Relaxed point defects in Er2O2Se (P-3m1)

Each is one defect in a periodic cell, named by the atoms that it adds and removes. Nearby atoms may have rearranged, and its site needn't be the most stable one. Unless it was free, the lattice is the bulk crystal's, which may come from another functional.

Er in place of one O atom (Er25O23Se12, charge -4, atomic moments summing to 2.5 μB), relaxed in r2SCAN:
60
Lattice="7.5548 0 -6.722 -3.7774 6.5427 -6.722 3.7774 6.5427 6.722" pbc="T T T"
Se 3.761 6.55 -13.402
O 1.85 5.247 -9.263
O 5.721 5.249 -9.26
Er 1.504 7.413 -8.88
Er 6.049 7.414 -8.88
Er 3.791 4.46 -8.699
Er 3.778 8.723 -7.958
Se 1.87 3.281 -6.709
Se 5.683 3.282 -6.674
Se -0.021 6.503 -6.686
Se 3.766 6.447 -6.619
Se 5.756 9.857 -6.624
Er 3.742 2.194 -4.764
Er -1.883 5.415 -4.762
Er 1.876 5.44 -4.715
Er 5.652 5.46 -4.746
Er 0.017 8.729 -4.747
Er 3.778 8.723 -4.659
Er 7.57 8.717 -4.714
Er 5.665 11.979 -4.744
Er 7.552 2.181 -4.51
O 5.527 1.026 -4.312
O 7.571 4.517 -4.306
O -1.761 7.546 -4.307
O 0.048 4.304 -4.209
O 3.754 4.355 -4.236
O 1.949 7.599 -4.207
O 5.666 7.702 -4.208
O 3.72 10.866 -4.208
O 7.572 10.888 -4.235
O -0.001 2.185 -2.5
O 3.572 2.233 -2.542
O 1.983 5.389 -2.491
O 5.501 5.59 -2.541
O 9.59 5.606 -2.543
O 3.778 8.723 -2.479
O 0.198 8.795 -2.541
O 7.563 8.841 -2.491
O 1.783 11.946 -2.491
Er 7.556 4.806 -2.159
Er 1.847 1.034 -1.954
Er 3.852 4.3 -1.978
Er 0.071 4.359 -1.953
Er 1.903 7.559 -1.966
Er 5.724 7.684 -1.966
Er 9.412 7.698 -1.955
Er -0.089 10.873 -1.982
Er 3.705 10.93 -1.964
Se 1.887 3.248 0.047
Se 0.042 6.547 0.037
Se 3.797 6.552 0.012
Se 7.526 6.578 0.036
Se 1.884 9.796 0.009
Se 5.586 3.324 0.098
Er 1.92 5.477 1.956
Er 5.665 5.467 2.008
Er 3.778 8.724 1.964
O 3.783 4.383 2.483
O 5.588 7.619 2.512
O 1.915 7.706 2.511

Er in place of one Se atom (Er25O24Se11, charge +1, atomic moments summing to 2 μB), loosely relaxed in r2SCAN:
60
Lattice="7.5548 0 -6.722 -3.7774 6.5427 -6.722 3.7774 6.5427 6.722" pbc="T T T"
O 5.662 5.441 -9.185
O 3.798 8.72 -9.218
O 1.856 5.453 -9.024
Er 5.679 7.627 -8.67
Er 3.789 4.364 -8.61
Er 1.868 7.689 -8.58
Se 1.9 3.249 -6.699
Se 5.698 3.24 -6.702
Se -0.063 6.528 -6.709
Se 3.796 6.548 -6.691
Se 1.947 9.84 -6.73
Se 5.666 9.8 -6.729
Er 6.998 12.22 -6.737
Er 0.014 8.65 -4.86
Er 1.907 5.437 -4.757
Er 7.532 8.742 -4.754
Er 7.563 2.102 -4.737
Er 3.786 2.211 -4.703
Er 5.698 5.441 -4.745
Er 3.779 8.698 -4.727
Er -1.863 5.514 -4.65
Er 5.523 12.032 -4.399
O 0.015 4.382 -4.199
O 3.806 4.376 -4.181
O 7.602 4.366 -4.2
O 1.918 7.602 -4.225
O 5.677 7.635 -4.187
O -1.86 7.65 -4.168
O 7.478 10.977 -4.215
O 5.618 1.127 -4.071
O 3.74 10.851 -4.137
O 0.011 2.236 -2.584
O 0.042 8.63 -2.598
O 1.917 11.976 -2.599
O 3.735 2.205 -2.469
O 1.904 5.446 -2.512
O 9.562 5.445 -2.496
O 5.711 5.463 -2.497
O 3.777 8.701 -2.477
O 7.555 8.765 -2.531
Er 0.107 10.765 -2.311
Er 9.492 7.725 -2.081
Er 1.823 1.069 -1.976
Er 7.591 4.356 -1.995
Er 1.908 7.588 -1.976
Er 5.686 7.634 -1.96
Er 0.025 4.366 -1.944
Er 3.784 4.366 -1.939
Er 3.732 10.868 -1.876
Se 1.865 3.24 -0.003
Se 7.787 6.518 0.02
Se 0.019 6.564 0.006
Se 3.807 6.577 -0.014
Se 1.746 9.955 -0.01
Er 1.893 5.451 1.902
Er 5.708 5.477 1.894
Er 3.798 8.757 1.927
O 3.807 4.331 2.315
O 5.675 7.637 2.495
O 1.888 7.657 2.453

Er in place of one Se atom (Er25O24Se11, charge +3, atomic moments summing to 1.8 μB), loosely relaxed in r2SCAN:
60
Lattice="7.5548 0 -6.722 -3.7774 6.5427 -6.722 3.7774 6.5427 6.722" pbc="T T T"
O 1.822 5.453 -9.219
O 3.832 8.745 -9.221
O 5.683 5.402 -9.033
Er 1.939 7.64 -8.718
Er 3.689 4.341 -8.587
Er 5.617 7.589 -8.578
Se 5.726 3.231 -6.727
Er -2.561 6.528 -6.742
Se 0.098 6.537 -6.742
Se 3.753 6.562 -6.697
Se 5.65 9.868 -6.701
Er 3.865 2.216 -4.905
Er 5.66 5.504 -4.764
Er -0.005 8.662 -4.805
Er 7.5 2.275 -4.67
Er 1.922 5.426 -4.722
Er 3.721 8.743 -4.736
Er 7.488 8.724 -4.732
Er 5.604 11.985 -4.705
O -2.081 7.38 -4.49
Er -1.844 5.194 -4.387
O 5.738 1.059 -4.25
O 3.804 4.388 -4.249
O 7.554 4.407 -4.19
O 1.854 7.618 -4.195
O 5.609 7.673 -4.191
O 3.651 10.973 -4.153
O 0.079 4.282 -4.111
O 7.499 10.903 -4.117
O 3.924 2.249 -2.653
O -0.135 8.633 -2.593
O 0.011 2.114 -2.548
O 1.918 5.442 -2.482
O 5.666 5.488 -2.52
O 9.455 5.473 -2.538
O 7.53 8.72 -2.496
O 3.707 8.76 -2.494
Er 2.027 1.318 -2.355
O 1.651 12.214 -2.268
Er -0.131 10.798 -2.087
Er 3.836 4.397 -2.003
Er 1.851 7.618 -1.977
Er 9.403 7.641 -2.013
Er 5.63 7.655 -1.954
Er 0.074 4.322 -1.864
Er 7.542 4.41 -1.942
Er 3.725 10.921 -1.946
Se 1.842 3.049 -0.025
Se 5.638 3.271 -0.014
Se 3.708 6.538 -0.022
Se 7.589 6.535 -0.024
Se 0.015 6.558 0.019
Se 5.601 9.826 -0.011
Se 1.756 10.003 0.005
Er 1.864 5.48 1.946
Er 5.613 5.457 1.856
Er 3.74 8.706 1.898
O 5.699 7.653 2.295
O 3.77 4.315 2.462
O 1.851 7.659 2.486

Er in place of one Se atom (Er25O24Se11, charge +5), loosely relaxed in r2SCAN:
60
Lattice="7.5548 0 -6.722 -3.7774 6.5427 -6.722 3.7774 6.5427 6.722" pbc="T T T"
O 5.747 5.389 -9.237
O 3.824 8.765 -9.23
O 1.895 5.315 -9.005
Er 5.672 7.578 -8.745
Er 3.89 4.356 -8.625
Er 1.975 7.616 -8.634
Se -0.071 6.507 -6.806
Se 1.958 9.778 -6.766
Se 5.827 3.079 -6.747
Se 2.061 3.153 -6.678
Se 3.849 6.562 -6.734
Se 5.678 10.013 -6.67
Er 6.928 12.554 -6.303
Er 0.026 8.677 -4.86
Er 7.565 8.752 -4.862
Er 3.898 2.137 -4.761
Er 1.998 5.417 -4.789
Er 5.709 5.475 -4.813
Er 7.639 2.324 -4.672
Er -1.661 5.39 -4.675
Er 3.726 8.675 -4.714
O 7.484 11.287 -4.462
O 5.902 0.836 -4.328
O 3.871 4.317 -4.255
O 7.586 4.414 -4.257
O -1.956 7.539 -4.329
O 1.892 7.607 -4.252
O 5.704 7.689 -4.268
Er 5.259 11.823 -4.288
O 0.138 4.335 -4.247
O 3.365 10.971 -3.82
O 7.645 8.835 -2.656
O 3.938 2.142 -2.578
O 0.085 2.251 -2.616
O 1.979 5.446 -2.555
O 5.721 5.496 -2.559
O 9.417 5.455 -2.638
O -0.074 8.674 -2.635
O 3.84 8.648 -2.501
Er 9.561 7.675 -2.227
Er -0.13 10.819 -2.203
Er 5.758 7.634 -2.055
Er 1.907 1.218 -1.981
Er 0.112 4.371 -1.97
Er 3.864 4.365 -2.026
Er 7.551 4.402 -2.023
Er 1.884 7.596 -2.021
Er 3.91 10.665 -1.642
Se 0.019 6.589 -0.056
Se 3.802 6.595 -0.101
Se 1.751 9.987 -0.112
Se 1.926 3.241 -0.026
Se 7.845 6.523 -0.018
Er 5.618 5.453 1.628
Er 1.902 5.503 1.83
Er 3.902 8.701 1.908
O 3.885 4.416 2.428
O 1.954 7.694 2.352
O 5.752 7.458 2.554
O 4.092 6.347 5.403

Er in place of one Se atom (Er25O24Se11, charge -1, atomic moments summing to 1.9 μB), loosely relaxed in r2SCAN:
60
Lattice="7.5548 0 -6.722 -3.7774 6.5427 -6.722 3.7774 6.5427 6.722" pbc="T T T"
O 1.8 5.481 -9.151
O 3.742 8.72 -9.221
O 5.606 5.418 -9.148
Er 3.726 4.358 -8.738
Er 1.855 7.666 -8.653
Er 5.727 7.684 -8.662
Se -0.06 6.561 -6.752
Se 5.728 9.94 -6.769
Se 5.655 3.236 -6.737
Se 1.882 3.289 -6.735
Se 3.779 6.565 -6.732
Se 7.544 6.562 -6.737
Se 1.912 9.815 -6.731
Er 7.51 2.106 -4.756
Er 3.732 2.226 -4.752
Er 5.649 5.429 -4.783
Er 0.068 8.687 -4.757
Er 3.833 8.736 -4.766
Er 1.89 5.496 -4.711
Er 7.551 8.686 -4.728
Er 5.426 12.095 -4.615
Er -1.36 5.768 -4.438
O 7.3 10.836 -4.261
O 5.553 1.155 -4.151
O 0.15 4.216 -4.161
O 7.507 4.34 -4.249
O 3.793 4.366 -4.206
O 5.684 7.613 -4.217
O 2.02 7.685 -4.241
O 3.66 10.873 -4.18
O -1.874 7.874 -4.141
O 9.368 5.421 -2.616
O -0.027 2.171 -2.508
O 3.723 2.197 -2.501
O 1.994 5.42 -2.481
O 5.668 5.457 -2.53
O 3.812 8.718 -2.516
O 7.57 8.709 -2.519
O 0.068 8.819 -2.529
O 1.86 11.976 -2.534
Er -0.053 10.931 -2.23
Er 1.812 1.089 -1.981
Er 7.529 4.349 -2.018
Er 1.852 7.588 -2.029
Er 5.673 7.634 -1.966
Er 9.501 7.582 -1.951
Er 3.797 4.348 -1.949
Er 0.051 4.385 -1.931
Er 3.726 10.866 -1.938
Se 1.869 3.226 -0.01
Se 3.77 6.544 -0.031
Se 7.553 6.544 -0.013
Se 1.918 9.728 -0.011
Er 0.334 11.888 0.505
Er 1.82 5.439 1.877
Er 5.638 5.469 1.902
Er 3.772 8.688 1.965
O 3.751 4.393 2.371
O 1.891 7.604 2.509
O 5.65 7.614 2.505

Er in place of one Se atom (Er25O24Se11, charge -3, atomic moments summing to 1.9 μB), loosely relaxed in r2SCAN:
60
Lattice="7.5548 0 -6.722 -3.7774 6.5427 -6.722 3.7774 6.5427 6.722" pbc="T T T"
O 5.624 5.425 -9.227
O 3.782 8.724 -9.237
O 1.939 5.474 -9.116
Er 3.761 4.333 -8.769
Er 1.819 7.666 -8.682
Er 5.725 7.661 -8.7
Se 5.651 3.244 -6.753
Se 0.071 6.596 -6.777
Se 5.681 9.875 -6.797
Se 1.886 3.286 -6.739
Se 3.812 6.557 -6.742
Er 7.656 11.817 -6.1
Er 7.556 2.113 -4.792
Er 5.638 5.4 -4.791
Er 0.111 8.68 -4.762
Er 3.862 8.704 -4.767
Er 3.684 2.172 -4.694
Er 1.88 5.513 -4.731
Er 7.547 8.637 -4.717
Er -1.376 5.808 -4.575
Er 5.27 12.264 -4.524
O 7.507 4.345 -4.266
O 5.618 1.288 -4.173
O 0.145 4.229 -4.185
O 3.784 4.378 -4.207
O 5.696 7.571 -4.211
O 2.05 7.692 -4.234
O -1.835 7.893 -4.159
O 3.658 10.75 -4.192
O 7.231 10.701 -4.223
O 9.349 5.413 -2.629
O -0.044 2.18 -2.491
O 3.692 2.286 -2.472
O 1.983 5.444 -2.488
O 5.672 5.449 -2.529
O 7.582 8.644 -2.503
O 3.83 8.701 -2.497
O 0.098 8.794 -2.522
O 1.786 11.933 -2.492
Er -0.082 10.903 -2.209
Er 7.528 4.33 -2.03
Er 0.037 4.389 -1.976
Er 1.887 7.612 -2.02
Er 5.674 7.629 -1.956
Er 3.752 10.969 -1.978
Er 1.866 1.033 -1.949
Er 3.788 4.378 -1.947
Er 9.52 7.571 -1.94
Se 1.882 3.242 -0.028
Se 5.698 3.295 -0.017
Se 3.787 6.55 -0.015
Se -0.001 6.551 -0.032
Se 7.545 6.55 -0.014
Se 1.901 9.821 0.005
Er 1.845 5.422 1.874
Er 5.721 5.509 1.993
Er 3.74 8.709 1.972
O 3.754 4.388 2.385
O 1.896 7.583 2.503
O 5.537 7.664 2.527

Er in place of one Se atom (Er25O24Se11, charge +2, atomic moments summing to 1.2 μB), loosely relaxed in r2SCAN:
60
Lattice="7.5548 0 -6.722 -3.7774 6.5427 -6.722 3.7774 6.5427 6.722" pbc="T T T"
O 1.851 5.46 -9.213
O 3.797 8.731 -9.195
O 5.681 5.404 -9.03
Er 1.899 7.642 -8.682
Er 3.715 4.319 -8.584
Er 5.641 7.623 -8.612
Er -2.675 6.489 -6.774
Se 5.719 3.208 -6.726
Se 0.031 6.536 -6.738
Se 3.753 6.559 -6.7
Se 5.667 9.876 -6.704
Er 3.847 2.225 -4.886
Er 5.661 5.483 -4.767
Er -0.014 8.667 -4.782
Er 1.908 5.443 -4.732
Er 7.505 8.722 -4.724
Er 3.747 8.75 -4.748
Er 5.67 12.013 -4.714
Er 7.488 2.205 -4.649
Er -1.842 5.267 -4.39
O -1.975 7.475 -4.292
O 5.67 1.083 -4.192
O 3.79 4.396 -4.241
O 7.527 4.363 -4.206
O 1.866 7.622 -4.199
O 5.624 7.658 -4.194
O 3.707 10.954 -4.185
O 0.064 4.315 -4.131
O 7.53 10.874 -4.087
O 0.012 2.158 -2.586
O 3.872 2.261 -2.625
O 9.396 5.445 -2.587
O -0.075 8.671 -2.561
O 1.905 5.446 -2.486
O 5.66 5.48 -2.521
O 7.54 8.69 -2.49
O 3.722 8.758 -2.502
O 1.758 12.132 -2.43
Er 2.001 1.277 -2.337
Er -0.132 10.856 -2.106
Er 3.818 4.403 -1.991
Er 1.863 7.632 -1.974
Er 5.64 7.646 -1.955
Er 9.446 7.602 -2.015
Er 3.739 10.93 -1.978
Er 0.057 4.323 -1.879
Er 7.53 4.387 -1.948
Se 1.813 3.042 -0.021
Se 5.629 3.27 -0.003
Se 3.718 6.543 -0.022
Se 7.594 6.535 -0.019
Se 0.006 6.559 0.012
Se 5.601 9.835 -0.014
Se 1.763 10.021 0.007
Er 1.843 5.458 1.918
Er 5.632 5.452 1.889
Er 3.736 8.724 1.888
O 5.692 7.664 2.3
O 3.746 4.324 2.438
O 1.863 7.646 2.474

Er in place of one Se atom (Er25O24Se11, charge +4, atomic moments summing to 0.9 μB), loosely relaxed in r2SCAN:
60
Lattice="7.5548 0 -6.722 -3.7774 6.5427 -6.722 3.7774 6.5427 6.722" pbc="T T T"
O 5.725 5.423 -9.21
O 3.821 8.722 -9.223
O 1.893 5.322 -9.012
Er 5.705 7.612 -8.683
Er 3.883 4.35 -8.644
Er 1.951 7.616 -8.635
Se 5.814 3.083 -6.757
Se -0.072 6.519 -6.804
Se 1.959 9.795 -6.763
Se 2.042 3.162 -6.683
Se 3.839 6.545 -6.72
Se 5.662 9.945 -6.681
Er 7.012 12.515 -6.446
Er 7.554 8.764 -4.851
Er 1.971 5.419 -4.786
Er 5.716 5.438 -4.815
Er 0.064 8.681 -4.841
Er 3.895 2.138 -4.749
Er 7.664 2.19 -4.687
Er -1.728 5.504 -4.654
Er 3.75 8.681 -4.722
O 7.475 11.182 -4.391
O 3.853 4.326 -4.252
O 7.577 4.346 -4.277
O 0.086 4.371 -4.254
O 5.705 7.668 -4.26
Er 5.321 11.842 -4.324
O 5.802 0.869 -4.246
O -1.811 7.636 -4.192
O 1.923 7.604 -4.245
O 3.403 10.981 -3.85
O 9.379 5.44 -2.662
O 3.909 2.175 -2.558
O 0.071 2.275 -2.621
O 1.964 5.445 -2.553
O 5.723 5.481 -2.563
O 0.013 8.675 -2.591
O 7.637 8.803 -2.643
O 3.851 8.666 -2.499
Er 9.552 7.67 -2.237
Er -0.158 10.799 -2.231
Er 1.898 1.237 -1.973
Er 0.085 4.384 -1.976
Er 3.852 4.373 -2.02
Er 7.543 4.361 -2.044
Er 1.908 7.599 -2.01
Er 5.758 7.621 -2.047
Er 3.907 10.698 -1.666
Se 3.81 6.602 -0.088
Se 1.734 10.046 -0.109
Se 1.94 3.257 -0.025
Se 7.847 6.511 -0.027
Se 0.032 6.58 -0.04
Er 5.633 5.469 1.642
Er 1.879 5.48 1.824
Er 3.883 8.731 1.908
O 1.95 7.697 2.346
O 3.886 4.41 2.413
O 5.749 7.481 2.552
O 4.107 6.317 5.233

Er in place of one Se atom (Er25O24Se11, charge -2, atomic moments summing to 1.2 μB), loosely relaxed in r2SCAN:
60
Lattice="7.5548 0 -6.722 -3.7774 6.5427 -6.722 3.7774 6.5427 6.722" pbc="T T T"
O 1.889 5.47 -9.16
O 3.771 8.726 -9.21
O 5.618 5.438 -9.149
Er 3.746 4.342 -8.757
Er 1.83 7.663 -8.678
Er 5.734 7.681 -8.665
Se -0.035 6.564 -6.755
Se 5.71 9.92 -6.752
Se 5.655 3.233 -6.738
Se 1.879 3.292 -6.739
Se 3.783 6.553 -6.741
Er 7.759 11.866 -6.148
Er 7.55 2.138 -4.756
Er 5.645 5.415 -4.784
Er 0.09 8.694 -4.766
Er 3.838 8.702 -4.769
Er 3.705 2.164 -4.718
Er 1.888 5.483 -4.719
Er 7.543 8.66 -4.725
Er 5.306 12.211 -4.59
Er -1.386 5.773 -4.467
O 7.379 10.787 -4.253
O 5.627 1.245 -4.167
O 0.137 4.224 -4.16
O 3.793 4.357 -4.211
O 7.514 4.357 -4.242
O 5.686 7.588 -4.215
O 2.019 7.672 -4.242
O -1.849 7.873 -4.151
O 3.656 10.767 -4.195
O 9.371 5.424 -2.609
O -0.038 2.174 -2.494
O 3.708 2.248 -2.488
O 1.993 5.416 -2.489
O 5.672 5.455 -2.53
O 3.81 8.703 -2.505
O 7.57 8.675 -2.518
O 0.083 8.802 -2.537
O 1.81 11.953 -2.512
Er -0.066 10.906 -2.223
Er 1.85 1.066 -2.003
Er 7.532 4.347 -2.01
Er 1.864 7.586 -2.026
Er 5.668 7.638 -1.964
Er 9.497 7.588 -1.953
Er 3.746 10.916 -1.983
Er 0.05 4.389 -1.934
Er 3.802 4.359 -1.949
Se 1.871 3.226 -0.019
Se 5.695 3.281 -0.014
Se 3.78 6.536 -0.019
Se -0.006 6.553 -0.02
Se 7.539 6.56 -0.039
Se 1.895 9.765 -0.037
Er 1.834 5.435 1.882
Er 5.713 5.508 1.963
Er 3.741 8.711 1.958
O 3.758 4.393 2.376
O 1.884 7.6 2.501
O 5.551 7.667 2.501

Er in place of one Se atom (Er25O24Se11, charge -4, atomic moments summing to 2.6 μB), loosely relaxed in r2SCAN:
60
Lattice="7.5548 0 -6.722 -3.7774 6.5427 -6.722 3.7774 6.5427 6.722" pbc="T T T"
O 3.773 8.754 -9.252
Er 3.775 4.444 -9.075
O 5.834 5.523 -9.119
O 1.761 5.599 -9.106
Er 1.869 7.723 -8.674
Er 5.691 7.679 -8.719
Se 5.664 9.827 -6.893
Se 5.658 3.245 -6.771
Se 1.906 3.321 -6.785
Se 0.029 6.614 -6.754
Se 3.817 6.568 -6.774
Er 7.579 11.465 -5.733
Er 7.544 1.989 -4.79
Er 5.678 5.381 -4.81
Er 1.94 5.534 -4.766
Er 0.134 8.72 -4.772
Er 3.958 8.775 -4.759
Er 3.65 2.221 -4.737
Er 7.6 8.583 -4.688
Er -1.409 5.743 -4.537
Er 5.256 12.312 -4.54
O 7.554 4.353 -4.259
O 5.546 1.368 -4.158
O 0.238 4.279 -4.161
O 3.784 4.389 -4.216
O 5.696 7.497 -4.218
O 2.082 7.714 -4.246
O -1.788 7.895 -4.181
O 3.576 10.816 -4.188
O 6.403 10.339 -4.132
O 9.43 5.404 -2.582
O -0.012 2.168 -2.464
O 3.663 2.266 -2.484
O 5.675 5.425 -2.536
O 1.982 5.492 -2.505
O 7.63 8.572 -2.499
O 3.879 8.718 -2.516
O 0.12 8.756 -2.542
O 1.849 12.025 -2.53
Er 0.005 10.907 -2.11
Er 7.559 4.349 -2.048
Er 3.789 4.385 -1.959
Er 5.719 7.637 -1.983
Er 1.947 7.655 -2.021
Er 3.758 10.923 -1.984
Er 1.842 1.063 -1.949
Er 0.06 4.358 -1.941
Er 9.519 7.582 -1.927
Se 1.924 9.822 -0.095
Se 1.896 3.237 -0.01
Se 5.707 3.317 -0.032
Se 0.054 6.562 -0.013
Se 3.796 6.566 -0.029
Se 7.535 6.554 -0.039
Er 1.884 5.4 1.911
Er 5.681 5.544 1.958
Er 3.685 8.777 1.976
O 3.8 4.385 2.417
O 1.954 7.516 2.523
O 5.528 7.705 2.509
